Relaxed structures: Fm-3m BaF2(111) on P-3m1 HfS2(0001)

3 cells of BaF2(111) on 4 of HfS2(0001), with [11-2] along [11-20]; the film is strained by −3.7% and −3.7% in the plane and +3.4% along its normal. The learned potential PET-MAD placed the film on the substrate, for up to three pairs of terminations. DFT then relaxed up to 6 Å on each side of the interface, with the rest of the substrate held and the rest of the film rigid, and the same atoms of each slab alone.

The interface (18 Ba, 36 F, 16 Hf and 32 S atoms), relaxed in r2SCAN+rVV10:
102
Lattice="7.2596 0 0 -3.6298 6.287 0 0 0 57.6" pbc="T T F"
S 1.813 1.04 7.061
S 5.443 1.04 7.061
S -0.002 4.183 7.061
S 3.628 4.183 7.061
Hf 1.81 3.13 8.497
Hf 5.439 3.13 8.497
Hf -0.005 6.273 8.497
Hf 3.624 6.273 8.497
S -0.003 2.088 9.931
S 3.626 2.088 9.931
S -1.818 5.232 9.931
S 1.812 5.232 9.931
S 1.815 1.048 12.943
S 5.445 1.048 12.943
S 0 4.191 12.943
S 3.63 4.191 12.943
Hf 0 0 14.378
Hf 3.63 0 14.378
Hf -1.815 3.143 14.378
Hf 1.815 3.143 14.378
S 0 2.096 15.814
S 3.63 2.096 15.814
S -1.815 5.239 15.814
S 1.815 5.239 15.814
S 1.815 1.048 18.828
S 5.445 1.048 18.828
S 0 4.191 18.828
S 3.63 4.191 18.828
Hf 0 0 20.264
Hf 3.63 0 20.264
Hf -1.815 3.143 20.264
Hf 1.815 3.143 20.264
S 0 2.096 21.699
S 3.63 2.096 21.699
S -1.815 5.239 21.699
S 1.815 5.239 21.699
S 1.825 1.036 24.696
S 5.456 1.03 24.691
S 0.016 4.182 24.689
S 3.636 4.184 24.691
Hf -1.804 3.132 26.119
Hf 1.828 3.13 26.131
Hf -3.619 6.278 26.134
Hf 0.009 6.274 26.131
S 0.012 2.096 27.564
S 3.649 2.077 27.56
S -1.813 5.223 27.564
S 1.825 5.227 27.579
F 6.7 0.96 30.325
F 3.069 3.099 30.333
F -0.526 5.171 30.324
Ba 1.871 0.98 31.205
Ba -1.758 3.077 31.206
Ba 1.87 5.173 31.24
F 4.283 0.994 32.217
F 0.654 3.064 32.217
F -2.954 5.173 32.217
F 1.871 0.981 33.89
F -1.758 3.077 33.89
F 1.871 5.173 33.908
Ba 4.289 0.984 34.889
Ba 0.66 3.074 34.889
Ba -2.965 5.172 34.889
F -0.549 0.981 35.876
F 3.081 3.076 35.876
F -0.549 5.172 35.876
F 4.292 0.982 37.603
F 0.662 3.078 37.603
F -2.968 5.174 37.603
Ba -0.548 0.982 38.578
Ba 3.081 3.078 38.578
Ba -0.549 5.173 38.578
F 1.871 0.981 39.552
F -1.759 3.076 39.552
F 1.871 5.172 39.552
F -0.548 0.982 41.279
F 3.082 3.078 41.279
F -0.548 5.174 41.279
Ba 1.871 0.982 42.254
Ba -1.758 3.078 42.254
Ba 1.871 5.173 42.254
F 4.291 0.981 43.228
F 0.661 3.076 43.228
F -2.969 5.172 43.228
F 1.872 0.982 44.955
F -1.758 3.078 44.955
F 1.872 5.174 44.955
Ba 4.29 0.982 45.939
Ba 0.66 3.077 45.939
Ba -2.97 5.173 45.939
F -0.548 0.982 46.927
F 3.082 3.078 46.927
F -0.548 5.173 46.927
F 4.291 0.979 48.62
F 0.662 3.074 48.62
F -2.968 5.17 48.62
Ba -0.55 0.978 49.613
Ba 3.08 3.074 49.613
Ba -0.55 5.169 49.613
F 1.872 0.979 50.55
F -1.758 3.075 50.55
F 1.872 5.17 50.55

The strained slab of Fm-3m BaF2(111) alone (18 Ba and 36 F atoms), relaxed in r2SCAN+rVV10:
54
Lattice="7.2596 0 0 -3.6298 6.287 0 0 0 33.6" pbc="T T F"
F -0.549 0.98 6.667
F 3.082 3.077 6.668
F -0.548 5.172 6.667
Ba 1.87 0.979 7.599
Ba -1.76 3.074 7.603
Ba 1.871 5.17 7.608
F 4.29 0.979 8.597
F 0.66 3.073 8.597
F -2.967 5.171 8.597
F 1.872 0.981 10.289
F -1.758 3.075 10.288
F 1.872 5.171 10.287
Ba 4.291 0.978 11.276
Ba 0.661 3.072 11.277
Ba -2.967 5.17 11.276
F -0.547 0.979 12.259
F 3.083 3.075 12.259
F -0.547 5.171 12.259
F 4.294 0.981 13.986
F 0.664 3.076 13.986
F -2.966 5.172 13.986
Ba -0.547 0.98 14.961
Ba 3.083 3.076 14.961
Ba -0.547 5.172 14.961
F 1.873 0.979 15.935
F -1.757 3.075 15.935
F 1.873 5.171 15.935
F -0.546 0.981 17.662
F 3.084 3.076 17.662
F -0.546 5.172 17.662
Ba 1.873 0.98 18.637
Ba -1.756 3.076 18.637
Ba 1.873 5.172 18.637
F 4.293 0.979 19.611
F 0.663 3.075 19.611
F -2.967 5.171 19.611
F 1.874 0.981 21.337
F -1.756 3.076 21.337
F 1.874 5.172 21.337
Ba 4.292 0.98 22.322
Ba 0.662 3.076 22.322
Ba -2.968 5.171 22.322
F -0.546 0.98 23.31
F 3.084 3.076 23.31
F -0.546 5.172 23.31
F 4.293 0.977 25.003
F 0.663 3.073 25.003
F -2.966 5.168 25.003
Ba -0.548 0.976 25.995
Ba 3.082 3.072 25.995
Ba -0.548 5.168 25.995
F 1.874 0.977 26.933
F -1.756 3.073 26.933
F 1.874 5.169 26.933
